Relaxed structures from a DFT study of interstitial C at the metastable form of the coincidence interface of IrAl(110) with O-terminated α-quartz SiO2(0001)

They can include metastable forms and reference structures, such as a clean host or a free molecule. Learned potentials proposed many of the starting structures, and made any amorphous part.

A periodic cell (Al63CIr63O72Si30), relaxed in r2SCAN with the first 38 atoms held:
229
Lattice="0 8.4671 0 -14.9678 0 0 -0.5957 -0.9874 24.3808" pbc="T T T"
Al -13.239 5.797 0.033
Ir -11.657 3.868 0.146
Al -4.309 5.951 0.081
Ir -5.744 3.912 0.221
Ir -14.895 3.961 0.208
Ir -8.651 4.042 0.193
Ir -2.749 4.044 0.239
Ir -8.664 8.09 0.151
Ir -14.698 8.233 0.214
Ir -11.919 8.235 0.2
Ir -2.847 8.153 0.22
Ir -5.692 8.268 0.215
Si -12.256 1.557 21.5
Si -9.775 5.786 21.554
Si -14.774 5.717 21.72
Si -7.332 1.705 21.752
Si -2.222 1.683 21.795
Si -4.748 5.97 21.777
O -13.635 0.93 21.986
O -1.036 4.882 22.315
O -11.019 5.281 22.415
O -5.954 1.797 22.627
O -8.52 5.962 22.594
O -3.39 6.124 22.657
O -8.517 1.455 22.835
O -11.308 1.643 22.833
O -3.344 1.231 22.923
O -0.981 1.627 22.895
O -5.862 5.511 22.922
O -13.757 5.891 22.994
Al -14.227 0.885 23.607
Al -2.142 5.131 23.638
Al -4.931 0.855 23.801
Al -7.631 5.021 23.814
Al -10.921 5.033 24.148
Al -10.831 0.613 24.221
Al -1.972 0.691 24.34
Al -7.91 0.736 24.374
Al -13.24 3.768 2.094
Al -10.246 3.796 2.136
Al -10.273 8.019 2.077
Al -1.267 8.025 2.149
Ir -14.766 1.717 2.205
Ir -11.748 1.675 2.188
Ir -8.784 1.667 2.151
Ir -5.78 1.693 2.206
Ir -2.781 1.683 2.189
Al -7.267 3.808 2.172
Al -4.267 3.787 2.192
Al -1.295 3.819 2.23
Ir -14.744 5.911 2.191
Ir -11.768 5.906 2.16
Ir -8.787 5.922 2.179
Ir -5.785 5.92 2.192
Ir -2.765 5.942 2.237
Al -13.278 8.046 2.218
Al -7.265 8.014 2.166
Al -4.277 8.046 2.222
Al -10.294 1.687 4.239
Al -7.276 1.69 4.235
Al -13.271 5.921 4.248
Al -10.269 5.924 4.234
Al -7.295 5.928 4.24
Al -13.254 1.697 4.26
Al -4.278 1.694 4.254
Al -1.281 1.698 4.258
Ir -14.742 3.804 4.316
Ir -11.771 3.811 4.285
Ir -8.781 3.79 4.27
Ir -5.778 3.81 4.291
Ir -2.784 3.811 4.31
Al -4.275 5.933 4.253
Al -1.266 5.934 4.279
Ir -14.761 8.049 4.314
Ir -11.768 8.021 4.29
Ir -8.787 8.045 4.274
Ir -5.782 8.035 4.296
Ir -2.767 8.044 4.318
Ir -8.776 1.694 6.338
Ir -8.781 5.913 6.338
Ir -14.756 1.691 6.401
Ir -11.772 1.689 6.375
Ir -5.77 1.689 6.352
Ir -2.793 1.701 6.362
Al -10.285 3.8 6.409
Al -7.269 3.809 6.378
Al -4.291 3.813 6.412
Al -1.264 3.811 6.42
Ir -14.755 5.929 6.399
Ir -11.776 5.915 6.378
Ir -5.774 5.924 6.355
Ir -2.775 5.922 6.377
Al -13.269 8.048 6.448
Al -10.289 8.045 6.397
Al -7.282 8.043 6.395
Al -4.26 8.045 6.409
Al -13.262 3.801 6.458
Al -1.285 8.049 6.467
Al -7.259 1.687 8.423
Ir -8.783 8.049 8.416
Ir -5.766 8.054 8.436
Al -10.233 1.691 8.478
Al -4.277 1.701 8.52
Al -1.375 1.687 8.467
Ir -14.783 3.813 8.525
Ir -11.737 3.782 8.506
Ir -8.728 3.83 8.459
Ir -5.812 3.828 8.49
Ir -2.792 3.832 8.457
Al -13.306 5.921 8.541
Al -10.265 5.94 8.456
Al -4.27 5.948 8.483
Al -7.269 5.956 8.463
Ir -14.748 8.066 8.523
Ir -11.774 8.067 8.484
Ir -2.815 8.061 8.485
Al -13.253 1.714 8.606
Al -1.29 5.962 8.559
Ir -8.677 1.616 10.483
Ir -15.053 1.694 10.549
Ir -5.78 1.664 10.493
Ir -11.765 5.831 10.468
Ir -5.787 5.986 10.478
Ir -8.754 6.061 10.477
Al -7.251 -0.385 10.648
Ir -14.792 5.951 10.615
Ir -2.819 6.091 10.576
Ir -2.946 1.613 10.681
Ir -11.397 1.768 10.686
Al -10.058 3.922 10.704
Al -4.265 3.882 10.651
Ir -7.272 3.782 10.85
Ir -1.403 3.851 10.891
Ir -13.215 -0.408 10.977
C -13.24 1.493 11.084
Al -13.344 3.76 11.093
Al -10.425 7.836 11.247
Al -4.415 7.894 11.345
Al -1.275 -0.394 11.385
Al -7.255 5.765 12.516
Al -4.619 1.646 12.634
Al -12.887 6.016 12.62
Al -9.828 1.55 12.655
Al -1.99 5.24 12.831
Al -1.207 2.218 12.873
O -13.172 4.204 12.946
O -10.288 -0.147 13.085
O -7.52 4.136 13.143
O -4.839 -0.087 13.155
O -1.193 0.278 13.157
O -2.315 3.706 13.763
O -6.907 6.831 13.809
O -14.863 2.475 13.999
O -9.427 2.485 14.011
O -2.047 6.468 14.048
O -12.119 6.617 14.035
O -4.591 2.519 14.091
Si -5.887 -0.555 14.369
Si -13.803 3.593 14.374
Si -8.415 3.658 14.417
Si -11.132 7.806 14.428
Si -1.389 7.843 14.535
Si -3.563 3.492 14.816
O -6.708 0.736 14.893
O -11.946 0.607 14.997
O -14.506 4.903 15.03
O -9.251 4.933 14.961
O -4.315 4.868 15.173
O -2.287 0.378 15.436
O -12.649 3.067 15.389
O -15.052 7.43 15.437
O -10.015 7.376 15.511
O -7.399 3.184 15.585
O -5.006 7.362 15.603
Si -12.104 1.734 16.144
Si -6.945 1.743 16.14
O -2.879 2.878 16.137
Si -14.583 6.047 16.171
Si -9.494 5.99 16.155
Si -4.53 5.998 16.307
Si -2.25 1.473 16.621
O -10.669 1.976 16.852
O -13.143 6.259 16.859
O -8.115 6.261 16.949
O -5.573 1.93 16.974
O -8.117 1.177 17.099
O -0.754 1.74 17.122
O -3.145 6.275 17.065
O -10.623 5.435 17.167
O -13.152 1.245 17.284
O -0.661 5.56 17.321
O -5.619 5.525 17.399
O -3.204 0.964 17.815
Si -9.529 1.401 17.851
Si -12.033 5.707 17.901
Si -7.084 5.688 18.046
Si -14.509 1.429 18.136
Si -2.05 5.759 18.12
Si -4.686 1.454 18.23
O -9.944 -0.033 18.467
O -12.491 4.299 18.539
O -7.55 4.241 18.575
O -2.56 4.399 18.848
O -5.4 0.187 18.893
O -14.868 0.089 18.971
O -9.358 2.441 19.079
O -11.88 6.798 19.078
O -14.392 2.648 19.186
O -4.544 2.67 19.285
O -7.045 6.682 19.329
O -1.903 6.876 19.268
Si -10.861 -0.575 19.685
Si -8.494 3.626 19.73
Si -13.35 3.734 19.781
Si -3.557 3.757 19.944
Si -6.259 -0.563 20.012
Si -0.958 -0.53 20.021
O -11.648 0.672 20.304
O -9.449 4.752 20.349
O -14.154 4.955 20.449
O -4.512 4.869 20.632
O -7.274 0.459 20.722
O -1.937 0.599 20.657
O -12.415 3.05 20.895
O -7.549 3.068 20.926
O -9.985 7.23 20.859
O -2.667 3.047 21.102
O -5.216 7.361 21.135
O -15.182 7.197 21.233

A periodic cell (Al63CIr63O72Si30), relaxed in r2SCAN with the first 38 atoms held:
229
Lattice="0 8.4671 0 -14.9678 0 0 -0.5957 -0.9874 24.3808" pbc="T T T"
Al -13.239 5.797 0.033
Ir -11.657 3.868 0.146
Al -4.309 5.951 0.081
Ir -5.744 3.912 0.221
Ir -14.895 3.961 0.208
Ir -8.651 4.042 0.193
Ir -2.749 4.044 0.239
Ir -8.664 8.09 0.151
Ir -14.698 8.233 0.214
Ir -11.919 8.235 0.2
Ir -2.847 8.153 0.22
Ir -5.692 8.268 0.215
Si -12.256 1.557 21.5
Si -9.775 5.786 21.554
Si -14.774 5.717 21.72
Si -7.332 1.705 21.752
Si -2.222 1.683 21.795
Si -4.748 5.97 21.777
O -13.635 0.93 21.986
O -1.036 4.882 22.315
O -11.019 5.281 22.415
O -5.954 1.797 22.627
O -8.52 5.962 22.594
O -3.39 6.124 22.657
O -8.517 1.455 22.835
O -11.308 1.643 22.833
O -3.344 1.231 22.923
O -0.981 1.627 22.895
O -5.862 5.511 22.922
O -13.757 5.891 22.994
Al -14.227 0.885 23.607
Al -2.142 5.131 23.638
Al -4.931 0.855 23.801
Al -7.631 5.021 23.814
Al -10.921 5.033 24.148
Al -10.831 0.613 24.221
Al -1.972 0.691 24.34
Al -7.91 0.736 24.374
Al -13.238 3.761 2.084
Al -10.234 3.787 2.131
Ir -11.758 5.901 2.148
Al -10.263 8.012 2.076
Al -1.274 8.017 2.145
Ir -14.772 1.712 2.191
Ir -11.739 1.668 2.177
Ir -8.77 1.658 2.157
Ir -5.779 1.683 2.226
Ir -2.792 1.675 2.195
Al -7.259 3.796 2.179
Al -4.274 3.776 2.199
Al -1.306 3.811 2.224
Ir -14.75 5.905 2.178
Ir -8.772 5.913 2.185
Ir -5.781 5.908 2.21
Ir -2.776 5.934 2.242
Al -13.277 8.039 2.21
Al -7.257 8.005 2.173
Al -4.282 8.038 2.23
Al -13.254 1.685 4.232
Al -10.277 1.673 4.228
Al -1.289 1.684 4.247
Al -13.268 5.913 4.218
Al -10.256 5.912 4.226
Al -7.269 1.671 4.265
Al -4.278 1.677 4.288
Ir -14.746 3.792 4.286
Ir -11.761 3.799 4.255
Ir -8.766 3.772 4.28
Ir -5.774 3.79 4.329
Ir -2.789 3.796 4.314
Al -7.282 5.912 4.263
Al -4.281 5.918 4.276
Al -1.272 5.924 4.268
Ir -14.765 8.04 4.291
Ir -11.758 8.011 4.269
Ir -8.774 8.029 4.287
Ir -5.781 8.018 4.329
Ir -2.774 8.029 4.326
Ir -11.768 1.671 6.332
Ir -11.773 5.904 6.33
Ir -14.756 1.667 6.369
Ir -8.781 1.668 6.37
Ir -5.772 1.658 6.414
Ir -2.77 1.682 6.384
Al -13.269 3.792 6.381
Al -10.275 3.783 6.38
Al -7.278 3.784 6.417
Al -4.271 3.789 6.446
Al -1.25 3.793 6.395
Ir -14.752 5.923 6.356
Ir -8.775 5.892 6.355
Ir -5.773 5.902 6.409
Ir -2.77 5.9 6.385
Al -13.266 8.028 6.415
Al -10.289 8.024 6.388
Al -7.277 8.019 6.441
Al -4.26 8.024 6.443
Al -1.281 8.034 6.456
Ir -14.758 3.809 8.444
Ir -11.755 3.792 8.403
Al -10.289 5.926 8.424
Al -13.245 1.705 8.473
Al -10.328 1.667 8.493
Al -7.302 1.655 8.493
Ir -8.751 3.804 8.499
Ir -5.765 3.786 8.5
Ir -2.731 3.792 8.468
Al -13.293 5.898 8.488
Al -7.292 5.932 8.504
Al -4.217 5.923 8.538
Al -1.252 5.94 8.522
Ir -14.725 8.033 8.514
Ir -11.788 8.032 8.458
Ir -8.818 8.025 8.454
Ir -5.762 8.013 8.539
Ir -2.785 8.039 8.489
Al -4.215 1.663 8.551
Al -1.282 1.665 8.55
Ir -11.779 5.826 10.434
Ir -8.908 1.574 10.516
Ir -14.703 1.671 10.486
Ir -5.738 1.713 10.521
Ir -5.794 5.809 10.538
Ir -8.841 5.992 10.505
Al -7.339 -0.395 10.627
Ir -11.77 1.738 10.585
Al -10.368 3.834 10.635
Ir -14.744 5.932 10.572
Ir -2.679 6.123 10.588
Ir -2.814 1.482 10.709
C -5.787 3.751 10.737
Al -3.713 3.849 10.789
Ir -13.266 -0.414 10.903
Ir -1.153 3.791 10.93
Ir -7.664 3.726 11.031
Al -13.302 3.735 11.23
Al -10.511 7.887 11.212
Al -4.441 7.832 11.263
Al -1.041 -0.374 11.391
Al -4.462 1.556 12.647
Al -10.162 1.658 12.617
Al -7.314 5.851 12.559
Al -12.849 6.066 12.603
Al -1.892 5.244 12.832
Al -1.076 2.218 12.867
O -13.141 4.285 13.036
O -10.402 -0.076 13.066
O -4.831 -0.142 13.133
O -1.012 0.296 13.153
O -7.565 4.189 13.156
O -2.28 3.762 13.782
O -9.589 2.588 13.927
O -6.949 6.873 13.865
O -4.537 2.527 14.04
O -1.967 6.512 14.014
O -14.802 2.507 14.057
O -12.183 6.688 14.059
Si -5.879 -0.535 14.374
Si -13.782 3.659 14.444
Si -8.524 3.684 14.396
Si -11.183 7.867 14.438
Si -1.323 -0.585 14.526
Si -3.545 3.524 14.793
O -6.671 0.778 14.878
O -9.297 4.992 14.943
O -11.972 0.681 15.013
O -14.537 4.938 15.09
O -4.34 4.881 15.149
O -2.266 0.445 15.355
O -12.631 3.147 15.471
O -10.05 7.423 15.503
O -15.048 7.478 15.509
O -7.519 3.165 15.551
O -4.998 7.381 15.607
Si -6.981 1.759 16.127
O -2.895 2.91 16.134
Si -12.115 1.782 16.186
Si -9.521 6.039 16.151
Si -14.588 6.086 16.224
Si -4.538 6.002 16.296
Si -2.268 1.495 16.587
O -10.673 1.992 16.886
O -13.14 6.289 16.895
O -8.13 6.284 16.934
O -5.627 1.994 16.979
O -8.134 1.151 17.081
O -0.786 1.748 17.137
O -3.147 6.258 17.052
O -10.628 5.467 17.175
O -13.172 1.27 17.305
O -5.637 5.536 17.382
O -0.655 5.594 17.378
O -3.254 0.949 17.739
Si -9.529 1.391 17.862
Si -12.036 5.712 17.923
Si -7.102 5.702 18.031
Si -14.537 1.437 18.146
Si -2.068 5.768 18.136
Si -4.713 1.468 18.201
O -9.954 -0.045 18.468
O -12.496 4.293 18.538
O -7.568 4.254 18.561
O -5.424 0.199 18.869
O -2.565 4.403 18.858
O -14.888 0.086 18.966
O -9.333 2.422 19.092
O -11.88 6.783 19.118
O -14.415 2.653 19.2
O -4.531 2.661 19.276
O -7.055 6.69 19.319
O -1.95 6.891 19.281
Si -10.86 -0.578 19.698
Si -8.488 3.628 19.731
Si -13.357 3.732 19.783
Si -3.561 3.753 19.949
Si -6.261 -0.559 20
Si -0.975 -0.532 20.022
O -11.643 0.674 20.306
O -9.45 4.748 20.351
O -14.151 4.959 20.45
O -4.521 4.859 20.638
O -7.272 0.459 20.723
O -1.943 0.606 20.653
O -12.419 3.047 20.891
O -7.538 3.072 20.925
O -9.973 7.235 20.867
O -2.669 3.049 21.108
O -5.212 7.355 21.115
O -15.191 7.194 21.228

A periodic cell (Al63CIr63O72Si30), relaxed in r2SCAN with the first 38 atoms held:
229
Lattice="0 8.4671 0 -14.9678 0 0 -0.5957 -0.9874 24.3808" pbc="T T T"
Al -13.239 5.797 0.033
Ir -11.657 3.868 0.146
Al -4.309 5.951 0.081
Ir -5.744 3.912 0.221
Ir -14.895 3.961 0.208
Ir -8.651 4.042 0.193
Ir -2.749 4.044 0.239
Ir -8.664 8.09 0.151
Ir -14.698 8.233 0.214
Ir -11.919 8.235 0.2
Ir -2.847 8.153 0.22
Ir -5.692 8.268 0.215
Si -12.256 1.557 21.5
Si -9.775 5.786 21.554
Si -14.774 5.717 21.72
Si -7.332 1.705 21.752
Si -2.222 1.683 21.795
Si -4.748 5.97 21.777
O -13.635 0.93 21.986
O -1.036 4.882 22.315
O -11.019 5.281 22.415
O -5.954 1.797 22.627
O -8.52 5.962 22.594
O -3.39 6.124 22.657
O -8.517 1.455 22.835
O -11.308 1.643 22.833
O -3.344 1.231 22.923
O -0.981 1.627 22.895
O -5.862 5.511 22.922
O -13.757 5.891 22.994
Al -14.227 0.885 23.607
Al -2.142 5.131 23.638
Al -4.931 0.855 23.801
Al -7.631 5.021 23.814
Al -10.921 5.033 24.148
Al -10.831 0.613 24.221
Al -1.972 0.691 24.34
Al -7.91 0.736 24.374
Al -13.245 3.772 2.09
Al -10.247 3.799 2.134
Al -10.274 8.023 2.075
Al -1.277 8.028 2.146
Ir -14.778 1.721 2.197
Ir -11.753 1.679 2.183
Ir -8.786 1.67 2.151
Ir -5.788 1.694 2.213
Ir -2.796 1.686 2.189
Al -7.27 3.809 2.174
Al -4.277 3.789 2.194
Al -1.308 3.821 2.227
Ir -14.755 5.914 2.183
Ir -11.772 5.91 2.155
Ir -8.789 5.924 2.179
Ir -5.794 5.922 2.194
Ir -2.779 5.945 2.237
Al -7.269 8.018 2.168
Al -4.286 8.049 2.223
Al -13.285 8.05 2.213
Al -13.268 1.702 4.245
Al -10.296 1.693 4.232
Al -7.286 1.693 4.246
Al -13.281 5.928 4.232
Al -10.274 5.93 4.227
Al -7.303 5.931 4.249
Al -4.291 1.697 4.27
Al -1.303 1.702 4.251
Ir -14.759 3.807 4.302
Ir -11.778 3.815 4.273
Ir -8.787 3.794 4.272
Ir -5.791 3.812 4.301
Ir -2.803 3.814 4.312
Al -4.296 5.936 4.255
Al -1.285 5.939 4.269
Ir -11.775 8.03 4.279
Ir -8.794 8.049 4.276
Ir -5.796 8.038 4.305
Ir -2.786 8.047 4.319
Ir -14.778 8.057 4.299
Ir -8.798 5.92 6.345
Ir -14.778 1.692 6.383
Ir -11.787 1.694 6.361
Ir -8.797 1.7 6.351
Ir -5.792 1.692 6.37
Ir -2.803 1.704 6.378
Al -13.28 3.817 6.417
Al -10.293 3.813 6.4
Al -7.287 3.812 6.392
Al -4.308 3.812 6.434
Al -1.292 3.815 6.41
Ir -14.775 5.942 6.365
Ir -11.784 5.929 6.351
Ir -5.791 5.924 6.369
Ir -2.802 5.926 6.375
Al -10.3 8.05 6.389
Al -7.301 8.048 6.41
Al -13.284 8.051 6.423
Al -4.282 8.053 6.419
Al -1.313 8.057 6.454
Ir -8.828 8.057 8.43
Al -13.274 1.746 8.504
Al -10.301 1.704 8.485
Al -7.301 1.691 8.468
Al -4.295 1.703 8.539
Al -1.355 1.693 8.527
Ir -14.809 3.838 8.461
Ir -11.758 3.833 8.46
Ir -8.759 3.835 8.473
Ir -5.841 3.823 8.507
Ir -2.804 3.818 8.477
Al -13.307 5.911 8.486
Al -4.285 5.947 8.507
Al -10.298 5.951 8.489
Al -7.307 5.962 8.469
Al -1.333 5.971 8.499
Ir -11.802 8.041 8.487
Ir -14.762 8.052 8.503
Ir -5.79 8.056 8.451
Ir -2.829 8.07 8.493
Ir -8.845 1.616 10.489
Ir -14.839 1.682 10.48
Ir -5.797 1.665 10.519
Ir -5.838 5.974 10.477
Ir -8.773 6.055 10.5
Ir -11.693 1.809 10.566
Ir -11.853 5.819 10.572
Ir -14.762 5.941 10.565
Ir -2.784 6.05 10.571
Al -7.301 -0.362 10.651
Ir -2.894 1.641 10.687
Al -10.153 3.909 10.665
Al -4.281 3.898 10.657
Ir -13.244 -0.246 10.802
Ir -7.345 3.765 10.886
Ir -1.251 3.833 10.888
Al -13.379 3.656 11.222
Al -10.397 7.915 11.153
Al -1.351 -0.351 11.299
Al -4.415 7.866 11.307
C -13.452 6.702 11.847
Al -7.262 5.749 12.526
Al -4.59 1.615 12.641
Al -10.105 1.668 12.594
Al -1.188 2.183 12.831
Al -2.008 5.197 12.812
O -10.379 -0.073 13.041
Al -12.287 5.572 12.957
O -4.817 -0.127 13.139
O -1.134 0.222 13.083
O -13.046 3.974 13.097
O -7.55 4.095 13.11
O -2.333 3.677 13.731
O -6.859 6.762 13.838
O -9.603 2.591 13.94
O -2.007 6.429 14.024
O -14.922 2.397 14.061
O -4.577 2.462 14.118
O -11.679 6.408 14.282
Si -8.472 3.644 14.382
Si -5.847 7.866 14.367
Si -13.831 3.458 14.485
Si -10.936 7.805 14.489
Si -1.329 7.804 14.479
Si -3.543 3.45 14.817
O -6.685 0.675 14.896
O -9.186 4.974 14.966
O -11.903 0.473 15.097
O -14.456 4.83 15.075
O -4.299 4.82 15.191
O -2.214 0.358 15.38
O -15.001 7.38 15.393
O -12.695 2.927 15.506
O -7.47 3.094 15.524
O -9.709 7.51 15.499
O -4.957 7.329 15.602
Si -6.93 1.701 16.122
O -2.806 2.851 16.118
Si -12.072 1.618 16.229
Si -14.548 6.02 16.172
Si -9.377 6.057 16.151
Si -4.48 5.969 16.311
Si -2.195 1.432 16.586
O -10.624 1.929 16.874
O -5.552 1.938 16.941
O -13.114 6.255 16.858
O -8.004 6.243 16.965
O -3.08 6.259 17.035
O -8.059 1.148 17.138
O -0.701 1.671 17.117
O -10.567 5.566 17.132
O -0.614 5.555 17.339
O -13.093 1.127 17.383
O -5.532 5.504 17.445
O -3.186 0.932 17.759
Si -9.473 1.38 17.877
Si -11.982 5.742 17.892
Si -7.002 5.67 18.079
Si -2.012 5.756 18.12
Si -14.475 1.407 18.168
Si -4.655 1.454 18.192
O -9.89 -0.045 18.503
O -7.496 4.231 18.6
O -12.405 4.329 18.553
O -5.375 0.202 18.886
O -2.528 4.408 18.86
O -14.846 0.108 19.047
O -9.325 2.447 19.083
O -14.354 2.693 19.134
O -11.867 6.827 19.078
O -4.5 2.674 19.242
O -1.887 6.887 19.256
O -6.991 6.673 19.353
Si -10.844 -0.564 19.701
Si -8.471 3.636 19.74
Si -13.313 3.763 19.767
Si -3.542 3.763 19.937
Si -6.225 -0.547 20.013
Si -0.966 -0.529 20.046
O -11.631 0.689 20.302
O -9.435 4.768 20.336
O -14.137 4.975 20.44
O -4.509 4.868 20.628
O -7.257 0.47 20.71
O -1.961 0.593 20.66
O -12.419 3.052 20.897
O -9.989 7.239 20.885
O -7.547 3.082 20.951
O -2.665 3.048 21.103
O -5.191 7.376 21.144
O -15.207 7.198 21.265

A slab (Al63CIr63O72Si30), relaxed in r2SCAN with the first 38 atoms held:
229
Lattice="0 8.4671 0 -14.9678 0 0 0 0 36.99" pbc="T T F"
Si -12.256 1.557 15.006
Si -9.775 5.786 15.06
Si -14.774 5.717 15.226
Si -7.332 1.705 15.258
Si -2.222 1.683 15.301
Si -4.748 5.97 15.283
O -13.635 0.93 15.491
O -1.036 4.882 15.821
O -11.019 5.281 15.92
O -5.954 1.797 16.132
O -8.52 5.962 16.1
O -3.39 6.124 16.163
O -8.517 1.455 16.341
O -11.308 1.643 16.339
O -3.344 1.231 16.429
O -0.981 1.627 16.401
O -5.862 5.511 16.428
O -13.757 5.891 16.5
Al -14.227 0.885 17.113
Al -2.142 5.131 17.144
Al -4.931 0.855 17.307
Al -7.631 5.021 17.32
Al -10.831 0.613 17.726
Al -10.921 5.033 17.654
Al -1.972 0.691 17.846
Al -7.91 0.736 17.88
Al -13.835 4.81 17.919
Ir -12.252 2.88 18.032
Al -4.904 4.964 17.968
Ir -9.26 7.102 18.038
Ir -6.34 2.924 18.108
Ir -0.523 2.973 18.095
Ir -9.247 3.054 18.079
Ir -3.344 3.057 18.126
Ir -12.515 7.248 18.087
Ir -3.443 7.165 18.106
Ir -0.326 7.245 18.101
Ir -6.288 7.28 18.102
O -8.825 2.951 6.511
O -11.393 7.229 6.539
O -6.109 7.231 6.506
O -13.982 2.894 6.643
O -3.603 3.051 6.627
O -1.386 7.302 6.618
O -4.644 2.228 7.547
O -7.115 6.483 7.525
O -12.214 6.389 7.647
O -2.3 6.431 7.622
O -9.701 2.216 7.652
O -14.851 2.111 7.753
Si -8.729 3.464 8.042
Si -11.306 7.662 8.095
Si -6.169 7.696 8.053
Si -13.902 3.36 8.19
Si -3.754 3.426 8.192
Si -1.388 7.649 8.197
O -6.808 0.615 8.501
O -9.348 4.849 8.515
O -12.014 0.507 8.651
O -14.562 4.719 8.695
O -4.458 4.768 8.686
O -2.092 0.486 8.783
O -7.457 3.129 8.979
O -9.995 7.359 8.99
O -12.626 3.031 9.118
O -5.003 7.325 9.105
O -0.15 7.267 9.157
O -2.623 3.03 9.273
Si -6.963 1.738 9.642
Si -9.468 5.979 9.655
Si -12.073 1.657 9.776
Si -14.564 5.891 9.801
Si -4.511 5.943 9.783
Si -2.114 1.631 9.912
O -10.605 1.93 10.392
O -5.558 2.006 10.404
O -13.079 6.162 10.367
O -8.035 6.238 10.367
O -3.054 6.184 10.442
O -0.652 1.861 10.55
O -8.055 1.228 10.714
O -10.54 5.472 10.754
O -13.095 1.181 10.943
O -0.588 5.446 11.013
O -5.55 5.531 10.954
O -3.148 1.181 11.082
Si -9.486 1.392 11.431
Si -11.978 5.677 11.452
Si -7.045 5.705 11.533
Si -4.632 1.498 11.632
Si -2.056 5.717 11.628
Si -14.517 1.444 11.661
O -9.902 8.416 12.017
O -12.434 4.27 12.089
O -7.54 4.274 12.091
O -5.275 0.184 12.309
O -2.621 4.382 12.342
O -0.017 0.107 12.435
O -9.354 2.454 12.638
O -11.879 6.8 12.605
O -14.397 2.651 12.726
O -2 6.882 12.742
O -4.548 2.643 12.772
O -7.027 6.76 12.764
Si -10.858 7.892 13.215
Si -13.34 3.731 13.311
Si -8.477 3.651 13.254
Si -6.182 7.95 13.445
Si -3.588 3.737 13.457
Si -1.029 7.92 13.506
O -11.647 0.684 13.802
O -9.444 4.783 13.837
O -14.137 4.961 13.961
O -7.189 0.519 14.159
O -1.987 0.582 14.169
O -4.54 4.838 14.159
O -12.412 3.055 14.429
O -9.993 7.245 14.4
O -7.553 3.095 14.464
O -2.668 3.043 14.6
O -5.19 7.351 14.59
O -0.245 7.177 14.693
Ir -9.373 0.669 20.048
Al -13.834 2.77 19.976
Al -10.835 2.796 20.023
Ir -12.357 4.907 20.046
Al -10.862 7.021 19.958
Al -1.87 7.026 20.027
Ir -12.336 0.679 20.075
Ir -6.379 0.693 20.109
Ir -3.386 0.687 20.082
Ir -0.398 0.72 20.091
Al -7.859 2.806 20.065
Al -4.87 2.785 20.084
Al -1.899 2.819 20.116
Ir -9.375 4.922 20.076
Ir -6.383 4.92 20.091
Ir -3.371 4.942 20.131
Ir -0.376 4.913 20.075
Al -13.87 7.047 20.097
Al -7.861 7.015 20.055
Al -4.877 7.049 20.11
Al -13.841 0.696 22.13
Al -10.875 0.683 22.129
Al -7.876 0.684 22.142
Al -1.89 0.696 22.137
Al -13.86 4.916 22.116
Al -10.85 4.918 22.121
Al -7.888 4.919 22.146
Al -4.884 4.923 22.15
Al -4.877 0.691 22.164
Ir -12.355 2.806 22.169
Ir -9.367 2.782 22.184
Ir -6.377 2.8 22.209
Ir -3.39 2.805 22.212
Ir -0.374 2.797 22.197
Al -1.867 4.926 22.159
Ir -12.349 7.018 22.167
Ir -9.377 7.039 22.178
Ir -6.383 7.029 22.199
Ir -3.371 7.038 22.209
Ir -0.392 7.048 22.184
Ir -12.353 4.907 24.248
Ir -12.355 0.68 24.259
Ir -9.371 0.672 24.281
Ir -6.384 0.672 24.276
Ir -3.381 0.687 24.28
Ir -0.382 0.679 24.271
Al -13.857 2.797 24.299
Al -10.856 2.792 24.298
Al -7.864 2.794 24.307
Al -4.887 2.798 24.348
Al -1.879 2.799 24.295
Ir -9.371 4.911 24.271
Ir -6.379 4.913 24.276
Ir -3.378 4.912 24.273
Ir -0.374 4.92 24.265
Al -13.849 7.035 24.262
Al -10.87 7.034 24.29
Al -7.888 7.03 24.299
Al -4.875 7.033 24.29
Al -1.87 7.039 24.315
Al -13.857 0.7 26.389
Al -10.864 0.69 26.43
Al -7.866 0.684 26.416
Al -4.923 0.692 26.399
Al -1.863 0.68 26.394
Ir -12.348 2.783 26.358
Ir -9.342 2.794 26.389
Ir -6.39 2.805 26.416
Ir -3.356 2.794 26.413
Ir -0.409 2.812 26.389
Al -13.819 4.905 26.369
Al -10.878 4.912 26.384
Al -7.879 4.913 26.396
Al -4.864 4.916 26.391
Al -1.888 4.937 26.368
Ir -12.379 7.046 26.352
Ir -9.396 7.038 26.389
Ir -6.375 7.027 26.354
Ir -0.329 7.03 26.383
Ir -3.388 7.054 26.352
Ir -3.432 0.598 28.418
Ir -0.401 0.681 28.447
Ir -12.392 4.806 28.431
Ir -9.346 4.944 28.425
Ir -0.36 4.935 28.392
Ir -6.393 4.98 28.413
Ir -3.316 5.065 28.425
Ir -6.369 0.544 28.497
Ir -9.378 0.643 28.494
Ir -12.358 0.809 28.488
Al -13.936 2.784 28.603
Al -10.782 2.871 28.575
Al -11.009 6.951 28.555
Al -7.891 7.037 28.573
Al -4.889 6.97 28.616
Al -1.793 7.066 28.552
Al -4.702 2.968 28.654
Ir -13.786 7.108 28.812
Ir -1.931 2.808 28.871
Ir -7.789 2.704 29.075
C -6.197 2.043 29.883
Al -10.876 0.665 30.38
Al -1.974 0.983 30.418
Al -1.853 4.635 30.379
Al -7.877 4.738 30.355
Al -13.83 5.357 30.402
Al -4.723 0.913 30.564
